Relaxed surfaces of NbW (Cmmm)

Miller indices refer to the conventional cell with roughly a = 3.2 Å, b = 4.5 Å, c = 4.6 Å. A slab's termination, or an adsorbate's site, needn't be the most stable one. Unless it was free, the lattice is the bulk crystal's, which may come from another functional.

A (010) slab with N added as an adsorbate (NNb8W8), relaxed in RPBE with the first 8 atoms held:
17
Lattice="3.2471 4.6193 0 -3.2471 4.6193 0 0 0 21.6518" pbc="T T F"
Nb 0 0 6.112
Nb 0 4.619 6.112
W -1.624 2.31 6.287
W 1.624 2.31 6.287
W 0 2.31 8.42
Nb -1.624 4.619 8.411
Nb 1.624 4.619 8.411
W 0 6.929 8.42
W -1.624 2.31 10.709
W 1.624 2.31 10.686
Nb 0 0 10.761
Nb 0 4.619 10.761
W 0.02 2.31 12.924
W -0.02 6.929 12.924
Nb -1.624 4.589 13.082
Nb 1.624 4.649 13.082
N -1.624 2.31 14.019

A (010) slab with N added as an adsorbate (NNb8W8), relaxed in RPBE with the first 8 atoms held:
17
Lattice="3.2471 4.6193 0 -3.2471 4.6193 0 0 0 21.6518" pbc="T T F"
Nb 0 0 6.112
Nb 0 4.619 6.112
W -1.624 2.31 6.287
W 1.624 2.31 6.287
W 0 2.31 8.42
Nb -1.624 4.619 8.411
Nb 1.624 4.619 8.411
W 0 6.929 8.42
Nb 0 0.011 10.734
W -1.627 2.317 10.732
W 1.627 2.317 10.732
Nb 0 4.622 10.736
W 0 6.898 12.788
W 0 2.368 12.977
Nb -1.656 4.651 13.114
Nb 1.656 4.651 13.114
N 0 0.803 14.149
